Relaxed structures from a DFT study of an N vacancy near the interface of Si3N4 on the polar faces of GaN

They can include metastable forms and reference structures, such as a clean host or a free molecule. Learned potentials proposed many of the starting structures, and made any amorphous part.

A reaction's end (Ga75H23N145Si50, charge +1), relaxed in r2SCAN:
293
Lattice="11.4786 0 0 -0.4415 11.4701 0 -0.2932 -0.2245 23.9293" pbc="T T T"
H 7.194 10.323 0.014
N 10.155 1.234 0.437
N 0.029 6.625 0.544
N 9.178 4.399 0.679
N 1.682 0.434 0.839
N 6.985 1.966 0.801
N 3.834 2.712 0.839
N 0.76 3.56 0.832
N 6.124 4.979 0.76
N 2.163 8.856 0.819
N 10.531 9.635 0.777
N 4.296 11.091 0.784
N 3.056 5.771 0.864
N 8.295 7.353 0.924
N 5.251 8.077 0.885
N 7.402 10.409 0.999
Ga 8.732 2.496 1.24
Ga 0.396 1.677 1.35
Ga 1.786 7.028 1.344
Ga 10.128 7.835 1.327
Ga 9.216 10.977 1.285
Ga 6.517 0.277 1.448
Ga 3.369 0.902 1.449
Ga 5.684 3.172 1.402
Ga 10.944 4.863 1.4
Ga 7.837 5.552 1.44
Ga 4.749 6.26 1.406
Ga 0.84 10.182 1.364
Ga 2.578 4.081 1.458
Ga 6.984 8.62 1.533
Ga 3.909 9.339 1.489
N 0.349 1.736 3.334
N 8.788 2.501 3.267
N 10.96 4.813 3.321
N 1.699 7.09 3.338
N 10.097 7.843 3.311
N 0.814 10.124 3.348
N 9.202 10.948 3.272
N 6.522 0.196 3.404
N 3.468 0.947 3.405
N 5.646 3.259 3.367
N 2.565 4 3.406
N 7.864 5.536 3.364
N 4.812 6.317 3.383
N 6.985 8.619 3.444
N 3.898 9.363 3.412
Ga 10.52 9.675 3.91
Ga 1.678 0.452 3.976
Ga 10.083 1.239 3.982
Ga 7.004 1.995 3.953
Ga 3.896 2.732 4.025
Ga 0.801 3.5 3.989
Ga 9.203 4.261 3.969
Ga 6.093 5.024 4.015
Ga 3.025 5.802 3.972
Ga -0.037 6.572 3.951
Ga 8.312 7.324 3.95
Ga 2.113 8.861 4.016
Ga 7.446 10.43 3.994
Ga 5.218 8.084 4.053
Ga 4.335 11.156 4.054
N 7.001 1.984 5.929
N 9.208 4.27 5.925
N 3.019 5.801 5.946
N -0.062 6.543 5.912
N 8.303 7.33 5.919
N 10.506 9.668 5.887
N 1.682 0.459 5.96
N 10.089 1.22 5.955
N 3.899 2.741 5.979
N 0.808 3.504 5.951
N 6.112 5.031 5.96
N 5.223 8.096 5.992
N 2.115 8.872 5.976
N 7.449 10.413 5.954
N 4.335 11.155 6.002
Ga 10.081 7.851 6.254
Ga 6.552 0.208 6.597
Ga 3.445 0.966 6.622
Ga 0.375 1.731 6.624
Ga 8.754 2.487 6.579
Ga 5.67 3.242 6.592
Ga 2.576 4.018 6.6
Ga 10.97 4.766 6.577
Ga 7.877 5.536 6.567
Ga 4.783 6.298 6.598
Ga 1.714 7.068 6.589
Ga 6.994 8.634 6.582
Ga 3.888 9.368 6.615
Ga 0.799 10.168 6.612
Ga 9.202 10.915 6.601
H 0.179 8.365 7.513
H 11.037 8.192 7.935
N 8.754 2.497 8.534
N 5.677 3.248 8.544
N 10.988 4.774 8.534
N 7.902 5.589 8.499
N 4.789 6.291 8.545
N 7.048 8.616 8.522
N 6.552 0.188 8.561
N 3.454 0.969 8.579
N 0.39 1.73 8.602
N 2.581 4.018 8.561
N 1.689 7.069 8.553
N 3.895 9.345 8.557
N 0.806 10.169 8.624
N 9.221 10.911 8.575
Ga 9.195 4.299 9.131
Ga 8.489 7.385 9.102
Ga 5.264 8.075 9.144
Ga 10.083 1.256 9.207
Ga 6.989 1.978 9.192
Ga 3.912 2.757 9.222
Ga 6.144 5.034 9.161
Ga 3.022 5.794 9.211
Ga -0.058 6.527 9.205
Ga 2.139 8.853 9.245
Ga 7.444 10.393 9.202
Ga 4.322 11.136 9.182
Ga 1.729 0.473 9.308
Ga 0.848 3.507 9.255
Ga 10.568 9.865 9.448
N 8.371 7.388 11.03
N 10.066 1.246 11.144
N 9.207 4.343 11.052
N 6.156 4.992 11.108
N -0.056 6.636 11.093
N 5.259 8.049 11.076
N 4.281 11.095 11.116
N 6.997 1.964 11.157
N 3.906 2.764 11.174
N 0.834 3.53 11.247
N 3.014 5.804 11.152
N 2.152 8.836 11.194
N 7.439 10.4 11.165
N 1.728 0.438 11.282
N 10.563 9.775 11.396
Ga 6.478 0.16 11.722
Ga 8.772 2.572 11.706
Ga 10.961 4.854 11.685
Ga 7.884 5.633 11.715
Ga 4.81 6.254 11.712
Ga 7.013 8.587 11.703
Ga 5.678 3.226 11.784
Ga 1.695 7.053 11.839
Ga 10.095 7.906 11.762
Ga 3.948 9.283 11.76
Ga 3.505 0.974 11.876
Ga 0.354 1.715 11.871
Ga 2.614 4.054 11.937
Ga 9.103 11.031 11.936
Ga 0.969 10.118 12.062
H 0.204 1.511 13.403
H 3.764 1.122 13.453
N 6.11 -0.002 13.552
N 8.95 2.953 13.555
N 10.8 5.199 13.602
N 8.092 5.78 13.631
N 5.021 6.101 13.604
N 10.008 7.824 13.648
N 6.994 8.28 13.591
N 4.069 8.68 13.746
N 2.957 4.276 13.805
N 1.41 7.128 13.75
N 9.034 -0.01 13.944
N 5.586 3.135 13.867
H -0.011 4.533 14.029
N 1.583 9.816 13.973
H 6.558 3.384 14.092
Si 9.152 4.574 14.093
H 4.274 9.617 14.132
Si 8.408 7.421 14.16
Si 5.506 7.608 14.2
Si -0.209 6.836 14.282
Si 4.564 4.648 14.363
H 0.453 2.653 14.464
Si 2.397 8.332 14.495
H 9.333 10.967 14.503
Si 5.603 1.327 14.585
Si 6.963 11.171 14.628
Si 8.838 1.72 14.724
N 0.555 3.398 15.157
N 7.262 1.37 15.286
Si 2.18 3.902 15.275
Si 0.9 10.595 15.265
N 1.524 0.803 15.508
N 10.674 10.639 15.682
N 3.375 2.732 15.848
N 9.204 4.322 15.757
N 4.661 0.451 15.906
N 10.102 1.833 15.914
N 5.7 7.644 15.909
N 8.473 7.854 15.863
N 6.595 10.167 15.932
N -0.381 6.784 16.025
N 4.716 4.827 16.091
Si 10.618 3.456 16.183
N 2.811 8.036 16.176
Si -0.098 0.8 16.29
Si 3.025 1.171 16.283
H 9.04 5.107 16.375
N 1.958 5.251 16.401
Si 7.043 8.582 16.451
Si 9.809 7.578 16.907
Si 4.383 7.921 16.909
N 1.292 10.02 16.901
Si 5.276 10.858 16.926
Si 4.544 3.335 16.986
H 6.432 2.056 17.073
Si 3.453 5.388 17.208
Si 0.507 5.745 17.163
Si -0.362 10.19 17.305
N 4.253 9.571 17.536
N 11.079 4.203 17.621
Si 2.516 9.162 17.612
N 5.7 2.353 17.724
H 6.814 6.037 17.842
N 2.596 1.344 17.929
N 10.306 8.909 17.947
N -0.141 0.309 18.008
N 9.4 6.426 18.094
N 4.071 6.691 18.107
N 6.858 0.112 18.178
N 3.5 3.994 18.2
N 7.089 8.759 18.16
H 2.054 0.601 18.344
N 0.609 6.741 18.596
H 8.74 2.132 18.663
Si 7.929 5.982 18.8
Si 2.674 2.723 18.937
Si 7.376 10.352 18.888
N 9.645 2.197 19.123
Si 10.064 3.878 19.059
Si 5.916 1.265 19.157
N 8.357 4.417 19.34
N 2.112 8.843 19.343
Si 10.363 0.677 19.422
Si 10.569 6.504 19.379
N 8.982 10.663 19.509
Si 6.504 8.116 19.726
Si 10.114 9.288 19.652
Si 4.281 6.268 19.831
Si 1.61 7.261 19.948
N 4.98 -0.077 19.957
N 1.3 3.02 19.965
N 3.815 2.29 20.121
N 10.931 4.969 20.083
N 5.431 4.893 20.172
N 2.569 5.852 20.277
N 7.5 6.852 20.253
N 9.902 7.763 20.324
N 4.897 7.915 20.28
N 6.643 9.745 20.325
N 6.402 2.464 20.375
Si 7.116 4.029 20.438
N 2.145 0.311 20.509
Si 1.13 4.646 20.614
N -0.025 9.88 20.607
Si 1.72 10.056 20.59
Si 3.778 0.731 20.798
Si 4.897 3.358 20.757
Si 4.783 9.727 20.809
N 10.991 0.929 21.136
Si 1.132 1.589 21.053
H -0.385 10.695 21.122
Si 8.695 7.365 21.474
H 0.168 8.228 21.528
N 0.708 7.362 21.569
N 3.139 9.867 21.685
Si 7.264 10.086 21.922
N 8.364 0.28 22.144
N 7.361 4.297 22.176
N 0.778 4.824 22.325
N 8.208 8.738 22.331
N 4.513 3.632 22.414
N 9.547 6.02 22.367
N 5.532 10.14 22.413
H 7.559 0.824 22.475
N 4.078 0.933 22.476
Si 9.802 1.256 22.489
N 1.675 2.292 22.538
N 10.12 3.03 22.516
H 5.492 6.12 22.564
Si -0.163 6.23 22.644
Si 8.967 4.39 22.83
Si 5.782 4.72 22.936
Si 3.426 2.4 23.044
Si 0.381 3.345 23.037
Si 4.05 10.822 22.96
H 1.936 8.632 23.726
H 10.165 9.389 23.684
H 7.95 7.286 23.841
H 4.988 7.907 23.794

A reaction's end (Ga75H23N145Si50, charge +1), relaxed in r2SCAN:
293
Lattice="11.4786 0 0 -0.4415 11.4701 0 -0.2932 -0.2245 23.9293" pbc="T T T"
H 7.261 10.297 0.028
N 10.165 1.223 0.447
N 0.039 6.62 0.542
N 9.185 4.394 0.681
N 1.692 0.421 0.845
N 6.998 1.958 0.803
N 3.845 2.704 0.84
N 0.771 3.553 0.831
N 6.138 4.973 0.763
N 2.176 8.854 0.82
N 10.544 9.628 0.784
N 4.307 11.086 0.785
N 3.073 5.763 0.854
N 8.309 7.348 0.93
N 5.271 8.074 0.894
N 7.425 10.399 1.019
Ga 8.744 2.489 1.244
Ga 1.802 7.022 1.333
Ga 10.141 7.83 1.335
Ga 9.24 10.966 1.317
Ga 6.532 0.266 1.444
Ga 0.409 1.668 1.352
Ga 5.696 3.165 1.403
Ga 10.954 4.856 1.397
Ga 4.764 6.254 1.404
Ga 0.847 10.172 1.381
Ga 3.378 0.894 1.453
Ga 2.59 4.076 1.454
Ga 7.851 5.55 1.451
Ga 3.923 9.333 1.488
Ga 7.004 8.61 1.556
N 0.363 1.722 3.335
N 8.803 2.491 3.27
N 10.974 4.8 3.314
N 1.724 7.084 3.321
N 10.119 7.829 3.31
N 9.229 10.923 3.307
N 6.539 0.188 3.403
N 3.476 0.937 3.409
N 5.66 3.253 3.369
N 2.58 3.992 3.4
N 7.884 5.538 3.377
N 4.832 6.309 3.38
N 3.916 9.357 3.411
N 0.816 10.109 3.365
N 7.01 8.606 3.467
Ga -0.012 6.563 3.938
Ga 1.686 0.435 3.987
Ga 10.098 1.227 3.99
Ga 7.018 1.988 3.952
Ga 3.908 2.723 4.021
Ga 0.816 3.487 3.98
Ga 9.219 4.255 3.968
Ga 6.112 5.02 4.015
Ga 3.043 5.794 3.962
Ga 8.353 7.322 3.99
Ga 2.129 8.853 4.011
Ga 10.535 9.632 3.967
Ga 7.461 10.423 4.005
Ga 5.234 8.076 4.051
Ga 4.35 11.15 4.052
N 7.012 1.983 5.929
N 0.829 3.476 5.94
N 9.223 4.27 5.928
N 3.05 5.787 5.934
N 0.005 6.507 5.868
N 1.684 0.426 5.971
N 10.098 1.209 5.959
N 3.911 2.729 5.976
N 6.133 5.029 5.965
N 8.355 7.338 5.958
N 5.236 8.094 5.992
N 2.129 8.866 5.969
N 10.521 9.599 5.972
N 7.459 10.414 5.964
N 4.346 11.152 6
Ga 10.164 7.77 6.42
Ga 6.559 0.21 6.598
Ga 3.445 0.954 6.617
Ga 0.385 1.711 6.622
Ga 8.765 2.487 6.579
Ga 5.679 3.239 6.586
Ga 2.589 4.01 6.587
Ga 11.001 4.745 6.555
Ga 7.897 5.548 6.56
Ga 4.801 6.296 6.592
Ga 1.745 7.066 6.555
Ga 7.009 8.632 6.567
Ga 3.894 9.369 6.607
Ga 0.8 10.126 6.637
Ga 9.214 10.904 6.623
H 10.451 7.315 8.041
N 8.74 2.542 8.534
N 5.669 3.258 8.54
N 11.008 4.73 8.518
N 7.91 5.633 8.508
N 4.802 6.303 8.544
N 1.747 7.085 8.508
N 6.963 8.675 8.517
N 6.53 0.215 8.563
N 3.431 0.966 8.576
N 0.388 1.717 8.6
N 2.584 4.02 8.55
N 3.859 9.371 8.55
N 0.747 10.117 8.623
N 9.181 10.994 8.579
Ga 9.206 4.327 9.133
Ga 0.048 6.479 9.091
Ga 5.194 8.105 9.146
Ga 10.067 1.296 9.205
Ga 6.984 1.998 9.192
Ga 3.9 2.752 9.216
Ga 0.857 3.484 9.247
Ga 6.131 5.03 9.165
Ga 3.04 5.79 9.196
Ga 8.181 7.402 9.219
H 9.619 8.499 9.229
Ga 2.108 8.862 9.238
Ga 7.429 10.444 9.208
Ga 4.307 11.151 9.183
Ga 1.703 0.441 9.295
Ga 10.493 9.886 9.453
N -0.101 6.681 10.985
N 10.05 1.273 11.145
N 9.183 4.366 11.052
N 6.128 5 11.111
N 2.989 5.82 11.138
N 8.31 7.384 11.092
N 5.232 8.067 11.079
N 4.267 11.108 11.117
N 6.984 1.98 11.157
N 3.887 2.772 11.168
N 0.819 3.552 11.237
N 2.127 8.855 11.187
N 7.426 10.418 11.174
N 1.709 0.445 11.27
N 10.544 9.817 11.43
Ga 10.943 4.893 11.644
Ga 6.461 0.178 11.726
Ga 8.759 2.59 11.707
Ga 4.782 6.269 11.714
Ga 10.071 7.943 11.74
Ga 6.968 8.625 11.74
Ga 5.654 3.229 11.784
Ga 7.847 5.623 11.753
Ga 1.656 7.075 11.804
Ga 3.918 9.3 11.764
Ga 3.481 0.983 11.87
Ga 0.341 1.732 11.861
Ga 2.597 4.068 11.931
Ga 9.095 11.058 11.95
Ga 0.936 10.136 12.066
H 3.732 1.126 13.446
H 0.206 1.526 13.395
N 6.099 0.012 13.555
N 8.937 2.962 13.557
N 10.79 5.213 13.571
N 5.006 6.11 13.603
N 9.988 7.82 13.629
N 6.974 8.29 13.609
N 8.069 5.779 13.655
N 1.388 7.138 13.722
N 4.053 8.688 13.746
N 2.949 4.283 13.798
N 5.576 3.141 13.865
N 9.022 0.004 13.951
H -0.016 4.544 13.986
N 1.57 9.822 13.973
H 6.548 3.391 14.086
Si 9.148 4.581 14.092
H 4.253 9.623 14.138
Si 8.393 7.425 14.162
Si 5.487 7.615 14.208
Si -0.224 6.843 14.269
Si 4.554 4.654 14.361
H 0.444 2.663 14.451
Si 2.379 8.336 14.486
H 9.321 10.978 14.507
Si 5.594 1.338 14.592
Si 6.951 11.183 14.633
Si 8.828 1.731 14.728
N 0.547 3.411 15.141
N 7.251 1.382 15.292
Si 2.173 3.907 15.267
Si 0.889 10.601 15.265
N 1.513 0.809 15.509
N 10.662 10.644 15.682
N 3.366 2.737 15.843
N 9.211 4.334 15.754
N 4.651 0.456 15.906
N 10.097 1.842 15.913
N 5.689 7.647 15.913
N 8.467 7.863 15.862
N 6.582 10.172 15.931
N -0.389 6.79 16.014
N 4.708 4.83 16.089
Si 10.62 3.463 16.177
N 2.798 8.038 16.169
Si -0.109 0.804 16.291
Si 3.015 1.176 16.281
H 9.044 5.116 16.374
N 1.952 5.256 16.394
Si 7.034 8.587 16.45
Si 9.803 7.583 16.905
Si 4.369 7.923 16.908
N 1.282 10.025 16.9
Si 5.265 10.861 16.928
Si 4.536 3.337 16.984
H 6.426 2.062 17.074
Si 3.444 5.389 17.206
Si 0.502 5.751 17.156
Si -0.371 10.195 17.306
N 4.24 9.573 17.532
N 11.08 4.206 17.617
Si 2.504 9.164 17.609
N 5.691 2.356 17.724
H 6.811 6.04 17.839
N 2.59 1.347 17.928
N 10.299 8.911 17.947
N -0.149 0.313 18.009
N 9.397 6.428 18.089
N 4.059 6.693 18.105
N 6.851 0.114 18.177
N 3.491 3.996 18.197
N 7.083 8.762 18.159
H 2.051 0.603 18.343
N 0.605 6.745 18.59
H 8.733 2.136 18.679
Si 7.926 5.983 18.797
Si 2.67 2.724 18.939
Si 7.37 10.355 18.888
N 9.644 2.2 19.126
Si 10.063 3.879 19.056
Si 5.91 1.267 19.157
N 8.356 4.418 19.336
N 2.106 8.843 19.341
Si 10.36 0.678 19.426
Si 10.567 6.505 19.375
N 8.978 10.665 19.51
Si 6.502 8.116 19.725
Si 10.109 9.289 19.653
Si 4.276 6.268 19.83
Si 1.606 7.26 19.945
N 4.977 -0.078 19.956
N 1.297 3.018 19.967
N 3.816 2.29 20.12
N 10.93 4.971 20.079
N 5.428 4.893 20.169
N 2.565 5.851 20.274
N 7.498 6.852 20.251
N 9.898 7.762 20.322
N 4.894 7.914 20.277
N 6.641 9.745 20.324
N 6.402 2.464 20.372
Si 7.116 4.028 20.436
N 2.144 0.309 20.508
Si 1.127 4.645 20.613
N -0.028 9.879 20.607
Si 1.717 10.055 20.59
Si 3.776 0.73 20.798
Si 4.897 3.358 20.757
Si 4.78 9.725 20.809
N 10.991 0.926 21.139
Si 1.132 1.587 21.054
H -0.387 10.694 21.121
Si 8.693 7.363 21.475
H 0.164 8.224 21.525
N 0.705 7.36 21.565
N 3.137 9.865 21.684
Si 7.26 10.084 21.923
N 8.364 0.276 22.151
N 7.365 4.293 22.174
N 0.777 4.82 22.323
N 8.205 8.736 22.331
N 4.519 3.628 22.416
N 9.547 6.017 22.366
N 5.531 10.135 22.412
H 7.562 0.82 22.49
N 4.081 0.929 22.475
Si 9.805 1.249 22.497
N 1.68 2.288 22.538
N 10.123 3.023 22.521
H 5.497 6.114 22.568
Si -0.162 6.227 22.644
Si 8.971 4.385 22.832
Si 5.789 4.715 22.94
Si 3.432 2.395 23.046
Si 0.386 3.34 23.038
Si 4.052 10.818 22.961
H 1.943 8.645 23.727
H 10.178 9.391 23.692
H 7.959 7.281 23.848
H 5.019 7.909 23.803

A reaction's end (Ga75H23N145Si50, charge +1), relaxed in r2SCAN:
293
Lattice="11.4786 0 0 -0.4415 11.4701 0 -0.2932 -0.2245 23.9293" pbc="T T T"
H 7.214 10.324 0.016
N 10.16 1.233 0.44
N 0.032 6.625 0.544
N 9.183 4.398 0.679
N 1.689 0.437 0.833
N 6.991 1.965 0.803
N 3.838 2.713 0.839
N 0.763 3.562 0.833
N 6.126 4.978 0.758
N 2.172 8.855 0.811
N 10.538 9.635 0.776
N 4.303 11.092 0.785
N 3.06 5.77 0.86
N 8.301 7.352 0.926
N 5.258 8.076 0.883
N 7.411 10.408 1.003
Ga 8.737 2.495 1.242
Ga 1.791 7.029 1.34
Ga 10.134 7.835 1.327
Ga 9.226 10.977 1.291
Ga 6.524 0.275 1.449
Ga 3.374 0.903 1.45
Ga 0.403 1.678 1.35
Ga 5.688 3.171 1.402
Ga 10.948 4.865 1.401
Ga 7.84 5.549 1.437
Ga 4.753 6.259 1.404
Ga 0.85 10.184 1.354
Ga 2.582 4.082 1.459
Ga 6.99 8.62 1.533
Ga 3.916 9.339 1.485
N 0.357 1.737 3.335
N 8.795 2.5 3.268
N 10.965 4.818 3.325
N 1.706 7.092 3.334
N 10.105 7.843 3.312
N 0.832 10.127 3.334
N 9.216 10.943 3.28
N 6.535 0.192 3.406
N 3.476 0.947 3.405
N 5.651 3.254 3.367
N 2.568 4.002 3.407
N 7.867 5.529 3.359
N 4.816 6.315 3.38
N 6.992 8.616 3.444
N 3.909 9.363 3.408
Ga 8.315 7.315 3.945
Ga 10.545 9.674 3.905
Ga 1.687 0.452 3.978
Ga 10.092 1.238 3.982
Ga 7.011 1.993 3.954
Ga 3.899 2.733 4.024
Ga 0.804 3.503 3.993
Ga 9.208 4.26 3.97
Ga 6.094 5.021 4.011
Ga 3.028 5.804 3.975
Ga -0.027 6.577 3.95
Ga 5.224 8.081 4.048
Ga 2.125 8.863 4.01
Ga 7.458 10.424 3.998
Ga 4.345 11.156 4.053
N 7.008 1.981 5.932
N 9.213 4.268 5.927
N 3.014 5.809 5.946
N -0.044 6.557 5.926
N 8.314 7.31 5.901
N 10.557 9.662 5.882
N 1.689 0.457 5.961
N 10.099 1.222 5.955
N 3.897 2.744 5.977
N 0.805 3.513 5.953
N 6.106 5.027 5.959
N 5.225 8.091 5.99
N 2.131 8.876 5.966
N 7.468 10.403 5.963
N 4.347 11.157 6
Ga 10.103 7.851 6.231
Ga 7.874 5.529 6.549
Ga 6.565 0.202 6.599
Ga 3.451 0.966 6.618
Ga 0.385 1.736 6.626
Ga 8.761 2.486 6.583
Ga 5.669 3.236 6.589
Ga 2.574 4.026 6.598
Ga 10.971 4.776 6.598
Ga 4.776 6.295 6.6
Ga 1.718 7.093 6.601
Ga 6.993 8.612 6.572
Ga 3.896 9.371 6.611
Ga 0.821 10.154 6.612
Ga 9.233 10.922 6.603
H 8.971 8.998 7.512
H 9.439 8.56 7.942
N 8.756 2.494 8.538
N 5.664 3.232 8.542
N 10.975 4.828 8.544
N 7.865 5.549 8.491
N 4.764 6.289 8.549
N 1.659 7.107 8.539
N 7.012 8.596 8.538
N 6.561 0.181 8.563
N 3.455 0.971 8.574
N 0.39 1.749 8.603
N 2.569 4.028 8.557
N 3.891 9.355 8.552
N 0.819 10.16 8.596
N 9.246 10.912 8.599
Ga 9.203 4.296 9.133
Ga -0.182 6.711 9.126
Ga 10.091 1.256 9.217
Ga 6.99 1.975 9.194
Ga 3.892 2.76 9.22
Ga 0.825 3.548 9.249
Ga 6.098 5.01 9.164
Ga 2.973 5.813 9.204
Ga 8.291 7.282 9.194
Ga 5.223 8.075 9.153
Ga 2.134 8.859 9.235
Ga 7.453 10.39 9.211
Ga 4.323 11.14 9.182
Ga 1.724 0.479 9.292
Ga 10.619 9.836 9.447
N 9.189 4.35 11.054
N 6.134 4.991 11.111
N 2.994 5.814 11.146
N -0.074 6.656 11.059
N 8.345 7.381 11.074
N 5.245 8.052 11.084
N 4.276 11.099 11.115
N 10.06 1.254 11.152
N 6.99 1.967 11.158
N 3.89 2.767 11.171
N 0.82 3.543 11.242
N 2.143 8.846 11.187
N 7.434 10.4 11.173
N 1.716 0.438 11.268
N 10.56 9.775 11.397
Ga 6.471 0.164 11.725
Ga 8.767 2.576 11.71
Ga 10.953 4.884 11.655
Ga 7.859 5.612 11.747
Ga 4.786 6.256 11.714
Ga 6.987 8.601 11.727
Ga 5.661 3.22 11.785
Ga 1.665 7.062 11.82
Ga 10.098 7.906 11.765
Ga 3.933 9.289 11.764
Ga 3.49 0.976 11.871
Ga 0.352 1.727 11.864
Ga 2.598 4.063 11.933
Ga 9.105 11.033 11.933
Ga 0.963 10.124 12.063
H 3.737 1.115 13.446
H 0.216 1.517 13.397
N 6.106 0.001 13.554
N 8.944 2.954 13.558
N 10.792 5.204 13.589
N 8.08 5.775 13.649
N 5.013 6.101 13.604
N 6.983 8.28 13.604
N 1.399 7.132 13.742
N 9.995 7.823 13.65
N 4.06 8.681 13.749
N 2.952 4.276 13.802
N 9.031 -0.009 13.945
N 5.58 3.132 13.868
H -0.014 4.537 14.004
N 1.578 9.819 13.972
H 6.552 3.383 14.088
Si 9.153 4.574 14.096
H 4.263 9.616 14.139
Si 8.399 7.42 14.167
Si 5.494 7.607 14.206
Si -0.217 6.836 14.28
Si 4.557 4.647 14.363
H 0.449 2.657 14.459
Si 2.387 8.331 14.492
H 9.329 10.967 14.504
Si 5.604 1.33 14.591
Si 6.96 11.171 14.63
Si 8.836 1.72 14.726
N 0.552 3.401 15.153
N 7.26 1.371 15.29
Si 2.176 3.903 15.272
Si 0.895 10.597 15.265
N 1.52 0.804 15.509
N 10.669 10.64 15.682
N 3.371 2.734 15.847
N 9.206 4.323 15.76
N 4.658 0.453 15.907
N 10.101 1.834 15.914
N 5.693 7.643 15.913
N 8.467 7.853 15.868
N 6.589 10.167 15.932
N -0.386 6.784 16.024
N 4.712 4.828 16.091
Si 10.62 3.457 16.183
N 2.805 8.036 16.175
Si -0.102 0.8 16.291
Si 3.021 1.173 16.282
H 9.042 5.108 16.377
N 1.955 5.252 16.4
Si 7.037 8.581 16.453
Si 9.806 7.579 16.909
Si 4.375 7.921 16.91
N 1.287 10.021 16.901
Si 5.271 10.858 16.928
Si 4.541 3.335 16.986
H 6.43 2.059 17.075
Si 3.449 5.387 17.208
Si 0.505 5.746 17.162
Si -0.366 10.191 17.305
N 4.247 9.571 17.535
N 11.08 4.203 17.622
Si 2.51 9.162 17.611
N 5.697 2.353 17.725
H 6.812 6.038 17.843
N 2.594 1.345 17.929
N 10.303 8.909 17.948
N -0.144 0.309 18.009
N 9.399 6.425 18.095
N 4.065 6.691 18.107
N 6.855 0.112 18.178
N 3.497 3.994 18.2
N 7.085 8.76 18.162
H 2.051 0.602 18.343
N 0.608 6.741 18.595
H 8.739 2.133 18.665
Si 7.927 5.982 18.801
Si 2.672 2.723 18.938
Si 7.373 10.353 18.889
N 9.644 2.197 19.125
Si 10.064 3.878 19.059
Si 5.914 1.265 19.157
N 8.357 4.416 19.34
N 2.11 8.843 19.343
Si 10.362 0.677 19.423
Si 10.569 6.504 19.379
N 8.98 10.664 19.51
Si 6.503 8.116 19.727
Si 10.112 9.289 19.653
Si 4.279 6.268 19.831
Si 1.608 7.261 19.948
N 4.979 -0.077 19.958
N 1.299 3.019 19.966
N 3.815 2.29 20.121
N 10.93 4.97 20.083
N 5.43 4.893 20.171
N 2.568 5.851 20.277
N 7.5 6.852 20.254
N 9.901 7.762 20.325
N 4.895 7.915 20.28
N 6.642 9.745 20.326
N 6.402 2.463 20.374
Si 7.116 4.027 20.437
N 2.144 0.311 20.511
Si 1.129 4.646 20.614
N -0.027 9.88 20.608
Si 1.719 10.056 20.591
Si 3.777 0.731 20.798
Si 4.896 3.358 20.756
Si 4.782 9.727 20.81
N 10.991 0.928 21.137
Si 1.132 1.59 21.054
H -0.386 10.695 21.122
Si 8.695 7.365 21.475
H 0.167 8.228 21.528
N 0.707 7.363 21.568
N 3.139 9.868 21.686
Si 7.264 10.086 21.922
N 8.365 0.279 22.147
N 7.363 4.295 22.176
N 0.778 4.824 22.325
N 8.208 8.738 22.332
N 4.514 3.632 22.413
N 9.547 6.02 22.367
N 5.533 10.139 22.413
H 7.561 0.823 22.482
N 4.079 0.934 22.476
Si 9.804 1.255 22.491
N 1.676 2.294 22.538
N 10.122 3.029 22.517
H 5.495 6.12 22.563
Si -0.162 6.231 22.644
Si 8.97 4.389 22.83
Si 5.783 4.72 22.934
Si 3.427 2.401 23.044
Si 0.383 3.345 23.038
Si 4.052 10.823 22.961
H 1.948 8.629 23.719
H 10.166 9.388 23.683
H 7.957 7.285 23.843
H 4.996 7.905 23.792
